Relaxed structures from a DFT study of these cases:
- a Ge dangling bond (backed by three O) with P in place of the Ge near the interface of nitrided GeO2 on Ge(001)
- a Ge dangling bond (backed by three O) near the interface of nitrided GeO2 on Ge(001)

They can include metastable forms and reference structures, such as a clean host or a free molecule. Learned potentials proposed many of the starting structures, and made any amorphous part.

A periodic cell (Ge124H3N8O56P), relaxed in HSE06:
192
Lattice="11.3532 0 0 0 11.3532 0 0.4159 -0.037 28.0251" pbc="T T T"
O 5.514 0.043 0.158
O 5.64 5.472 0.209
O 0.137 6.233 0.233
Ge 6.939 6.556 0.778
Ge 4.525 10.051 0.784
Ge 1.192 0.939 0.862
Ge 9.548 3.545 1.009
Ge 4.461 4.402 1.007
Ge 1.507 7.09 1.047
Ge 10.656 10.593 0.968
Ge 7.691 1.921 1.164
Ge 5.89 8.453 2.072
Ge 0.157 2.732 2.202
Ge 8.633 5.521 2.21
Ge 2.956 11.27 2.248
Ge 8.789 0.073 2.309
Ge 0.169 8.694 2.273
Ge 5.811 2.853 2.365
Ge 2.945 5.674 2.397
Ge 10.062 7.097 3.54
Ge 7.317 9.874 3.55
Ge 4.38 1.36 3.659
Ge 1.53 4.172 3.672
Ge 4.441 7.155 3.662
Ge 10.141 1.438 3.807
Ge 7.226 4.271 3.793
Ge 1.616 9.922 3.795
Ge 0.121 5.665 5.021
Ge 8.679 8.479 5.047
Ge 5.864 11.285 5.011
Ge 2.97 2.783 5.099
Ge 5.822 5.732 5.132
Ge 0.192 0.001 5.179
Ge 8.678 2.848 5.164
Ge 3.042 8.501 5.151
Ge 7.254 1.365 6.489
Ge 4.395 4.247 6.491
Ge 10.094 4.289 6.535
Ge 1.58 7.037 6.483
Ge 7.259 7.128 6.536
Ge 4.463 9.931 6.529
Ge 10.099 9.896 6.508
Ge 1.586 1.412 6.588
Ge 5.829 2.811 7.884
Ge 2.989 5.645 7.942
Ge 8.679 5.702 7.934
Ge 0.178 8.474 7.903
Ge 3.027 11.332 7.944
Ge 8.681 11.328 7.928
Ge 0.153 2.856 7.961
Ge 5.848 8.52 7.977
Ge 4.428 1.409 9.338
Ge 7.242 4.257 9.297
Ge 10.112 7.098 9.35
Ge 1.609 9.879 9.337
Ge 10.08 1.42 9.376
Ge 1.582 4.243 9.387
Ge 4.409 7.077 9.38
Ge 7.279 9.936 9.375
Ge 0.182 11.3 10.731
Ge 5.848 0.011 10.755
Ge 3.013 2.8 10.767
Ge 8.633 2.887 10.76
Ge 5.852 5.643 10.769
Ge 0.169 5.692 10.77
Ge 3.002 8.494 10.831
Ge 8.699 8.507 10.769
Ge 1.614 1.334 12.156
Ge 7.19 1.482 12.173
Ge 4.436 4.206 12.184
Ge 10.058 4.33 12.174
Ge 7.287 7.08 12.18
Ge 4.483 9.936 12.206
Ge 10.128 9.9 12.186
Ge 1.561 7.062 12.253
Ge 8.671 0.059 13.45
Ge 11.468 2.79 13.418
Ge 3.079 -0.014 13.644
Ge 3.026 5.59 13.588
Ge 5.907 8.494 13.616
Ge 5.77 2.814 13.718
Ge 8.692 5.765 13.698
Ge 11.472 8.464 13.695
Ge 10.048 1.455 14.872
Ge 1.516 4.102 14.856
Ge 7.343 10.039 14.933
Ge 7.285 4.249 15.022
Ge 4.459 7.04 14.971
Ge 1.649 9.89 14.993
Ge 4.372 1.38 15.256
Ge 9.978 7.225 15.308
Ge 11.566 0.084 16.162
Ge 0.338 5.711 16.229
Ge 2.778 8.134 16.335
Ge 8.729 2.857 16.364
Ge 6.004 5.807 16.404
Ge 2.513 2.554 16.516
O 1.676 6.793 16.539
Ge 5.959 11.283 16.515
Ge 9.035 9.292 16.554
O 7.146 7.104 16.892
N 1.232 1.32 17.188
H 9.665 3.697 17.227
N 10.464 10.311 17.192
O 4.983 10.152 17.478
Ge 7.236 1.586 17.799
O 11.542 4.779 17.753
O 5.727 2.515 18.039
N 2.946 3.605 18.026
O 5.343 5.275 17.957
O 3.227 8.188 18.035
N 8.085 9.407 18.186
Ge 7.32 7.784 18.508
Ge 4.688 3.789 18.602
Ge 4.554 9.018 18.738
Ge 1.577 0.636 18.827
Ge 1.532 4.449 18.844
Ge 11.123 9.626 18.777
O 1.398 10.245 18.764
O 11.228 7.892 18.888
O 3.227 0.937 19.266
O 5.775 7.898 19.264
N 8.189 1.127 19.351
O 8.4 6.757 19.36
O 1.875 5.975 19.606
Ge 8.467 10.636 19.559
O 8.586 4.017 19.862
O 0.481 0.938 20.14
O 10.084 10.209 20.067
O 0.843 3.6 20.192
Ge 0.504 6.891 20.183
O 4.827 3.798 20.347
O 4.129 9.721 20.257
Ge 8.879 5.608 20.547
Ge 3.927 0.029 20.593
Ge 8.46 2.442 20.659
O 5.401 0.907 20.802
O 7.315 10.207 20.81
O 10.567 5.909 20.852
Ge 11.634 2.308 21.177
Ge 5.399 2.539 21.426
O 1.175 7.869 21.446
O 9.936 2.313 21.607
O 7.107 2.688 21.786
O 2.9 0.121 21.979
O 7.973 5.795 22.031
P 7.215 9.975 22.386
O 8.143 8.629 22.478
O 1.256 2.285 22.639
O 4.218 2.576 22.734
O 8.28 11.091 22.947
Ge 2.806 1.543 22.982
Ge 7.45 7.12 23.029
O 5.72 7.31 23.006
Ge 1.515 7.456 23.095
O 1.633 5.688 23.304
O 3.061 8.13 23.55
O 11.543 8.291 23.892
Ge 4.484 7.364 24.221
O 2.945 0.911 24.589
O 4.181 5.677 24.595
Ge 8.521 -0.028 24.684
O 7.92 6.939 24.671
Ge 2.524 5.162 24.75
O 9.275 1.522 25.008
H 7.162 4.102 25.184
Ge 11.067 9.367 25.176
O 9.397 9.891 25.191
O 0.469 10.95 25.2
O 2.615 3.498 25.268
O 6.916 11.287 25.415
N 8.096 4.207 25.557
O 10.363 5.832 25.742
O 4.912 8.191 25.703
Ge 2.042 0.032 25.796
Ge 8.619 5.897 25.858
O 1.8 6.271 25.875
O 2.657 9.804 26.148
O 5.012 1.914 26.169
Ge 8.861 2.725 26.251
Ge 3.417 2.565 26.569
Ge 11.623 6.648 26.592
O 11.331 8.38 26.602
Ge 6.335 0.915 26.749
Ge 3.889 8.867 26.965
N 2.236 1.249 27.14
O 10.194 3.321 27.242
O 8.273 6.8 27.323
N 7.741 1.843 27.376
H 10.491 10.272 27.62
O 3.704 3.696 27.871
O 3.092 7.59 27.866

A periodic cell (Ge124H3N8O56P, charge +2), relaxed in HSE06:
192
Lattice="11.3532 0 0 0 11.3532 0 0.4159 -0.037 28.0251" pbc="T T T"
O 5.524 0.056 0.155
O 5.64 5.467 0.194
O 0.135 6.24 0.217
Ge 6.941 6.551 0.746
Ge 4.533 10.057 0.749
Ge 1.196 0.939 0.838
Ge 10.656 10.59 0.942
Ge 9.557 3.544 0.985
Ge 4.457 4.397 0.978
Ge 1.508 7.084 1.019
Ge 7.694 1.922 1.139
Ge 5.889 8.453 2.051
Ge 0.167 2.733 2.187
Ge 8.64 5.521 2.192
Ge 2.963 11.268 2.227
Ge 8.79 0.069 2.293
Ge 5.812 2.85 2.349
Ge 0.168 8.692 2.255
Ge 2.948 5.674 2.383
Ge 10.062 7.099 3.514
Ge 7.319 9.869 3.523
Ge 4.38 1.359 3.634
Ge 4.444 7.155 3.635
Ge 1.533 4.175 3.652
Ge 10.146 1.436 3.78
Ge 7.23 4.269 3.766
Ge 1.62 9.921 3.766
Ge 0.119 5.667 5.011
Ge 8.682 8.482 5.037
Ge 5.869 11.284 4.999
Ge 2.975 2.782 5.09
Ge 5.823 5.731 5.121
Ge 3.045 8.502 5.14
Ge 0.196 -0.001 5.168
Ge 8.684 2.846 5.152
Ge 7.258 1.364 6.466
Ge 4.396 4.248 6.47
Ge 10.097 4.286 6.517
Ge 1.581 7.04 6.461
Ge 7.263 7.125 6.515
Ge 4.469 9.929 6.508
Ge 10.102 9.897 6.489
Ge 1.591 1.41 6.569
Ge 5.833 2.811 7.882
Ge 2.991 5.647 7.939
Ge 8.681 5.7 7.935
Ge 0.181 8.475 7.903
Ge 3.034 11.329 7.943
Ge 8.683 11.33 7.927
Ge 0.157 2.854 7.96
Ge 5.853 8.519 7.975
Ge 4.436 1.409 9.326
Ge 7.244 4.255 9.287
Ge 10.112 7.099 9.339
Ge 1.613 9.88 9.325
Ge 10.082 1.42 9.363
Ge 1.587 4.243 9.373
Ge 4.415 7.074 9.364
Ge 7.283 9.937 9.365
Ge 0.187 11.303 10.739
Ge 5.853 0.011 10.77
Ge 3.018 2.803 10.773
Ge 8.636 2.883 10.774
Ge 5.855 5.642 10.782
Ge 0.169 5.689 10.777
Ge 3.007 8.492 10.834
Ge 8.704 8.51 10.78
Ge 1.621 1.339 12.153
Ge 7.191 1.485 12.18
Ge 4.45 4.195 12.184
Ge 10.054 4.332 12.172
Ge 1.568 7.059 12.242
Ge 7.291 7.08 12.176
Ge 4.483 9.931 12.2
Ge 10.137 9.904 12.185
Ge 11.475 2.796 13.441
Ge 8.681 0.053 13.481
Ge 3.031 5.589 13.605
Ge 5.905 8.491 13.635
Ge 3.085 -0.011 13.657
Ge 8.687 5.762 13.714
Ge 11.483 8.462 13.712
Ge 5.774 2.812 13.75
Ge 10.049 1.468 14.888
Ge 1.537 4.099 14.867
Ge 7.331 10.039 14.94
Ge 7.29 4.248 15.04
Ge 4.458 7.035 14.976
Ge 1.658 9.895 14.994
Ge 4.379 1.369 15.269
Ge 9.976 7.226 15.296
Ge 11.574 0.09 16.192
Ge 0.341 5.71 16.253
Ge 8.728 2.855 16.398
Ge 6.009 5.817 16.431
Ge 2.787 8.147 16.373
O 1.637 6.846 16.516
Ge 2.516 2.551 16.553
Ge 9.034 9.311 16.587
Ge 5.962 11.268 16.561
O 7.127 7.137 16.889
N 1.244 1.314 17.209
N 10.473 10.309 17.201
H 9.67 3.698 17.251
O 4.985 10.101 17.465
Ge 7.235 1.586 17.84
O 11.554 4.769 17.757
O 5.726 2.531 18.005
N 2.951 3.607 18.046
O 5.34 5.285 17.971
O 3.24 8.162 18.065
N 8.093 9.409 18.208
Ge 7.329 7.781 18.525
Ge 4.697 3.792 18.621
Ge 4.564 9.003 18.771
Ge 11.127 9.626 18.803
O 1.403 10.24 18.755
Ge 1.592 0.627 18.857
Ge 1.532 4.443 18.873
O 11.227 7.892 18.89
O 3.252 0.919 19.254
O 8.416 6.713 19.31
O 5.79 7.888 19.291
N 8.195 1.129 19.375
O 1.873 5.977 19.609
Ge 8.466 10.638 19.592
O 8.604 4.003 19.871
O 10.089 10.216 20.085
O 0.505 0.923 20.172
O 0.82 3.584 20.192
Ge 0.504 6.896 20.194
O 4.141 9.728 20.274
O 4.852 3.8 20.357
Ge 8.884 5.603 20.543
Ge 3.95 0.04 20.607
Ge 8.474 2.443 20.69
O 5.42 0.926 20.799
O 7.295 10.201 20.812
O 10.569 5.912 20.856
Ge 11.643 2.298 21.205
O 1.182 7.883 21.44
Ge 5.418 2.548 21.451
O 9.947 2.294 21.633
O 7.124 2.695 21.815
O 2.913 0.141 21.981
O 7.959 5.8 22.008
P 7.21 9.97 22.395
O 8.143 8.63 22.469
O 1.273 2.3 22.656
O 4.235 2.588 22.751
O 8.277 11.091 22.937
Ge 2.823 1.556 22.996
Ge 7.445 7.121 23.016
O 5.717 7.316 22.984
Ge 1.517 7.464 23.092
O 1.632 5.697 23.299
O 3.06 8.141 23.549
O 11.536 8.285 23.886
Ge 4.485 7.364 24.203
O 2.965 0.912 24.599
O 4.184 5.68 24.582
Ge 8.524 -0.028 24.674
Ge 2.527 5.168 24.739
O 7.913 6.94 24.658
O 9.285 1.519 24.996
H 7.185 4.096 25.134
Ge 11.064 9.368 25.163
O 9.395 9.892 25.188
O 0.47 10.951 25.181
O 2.616 3.5 25.253
O 6.917 11.29 25.404
N 8.104 4.205 25.538
O 10.37 5.832 25.721
O 4.919 8.191 25.687
Ge 2.039 0.027 25.783
Ge 8.626 5.895 25.83
O 1.815 6.273 25.879
O 5.019 1.927 26.17
Ge 8.87 2.725 26.227
O 2.643 9.799 26.157
Ge 3.415 2.563 26.547
Ge 11.625 6.654 26.568
O 11.333 8.384 26.594
Ge 6.339 0.922 26.733
Ge 3.894 8.865 26.939
N 2.236 1.246 27.128
O 10.202 3.323 27.227
O 8.287 6.789 27.308
N 7.749 1.848 27.36
H 10.476 10.27 27.601
O 3.691 3.687 27.866
O 3.123 7.598 27.882
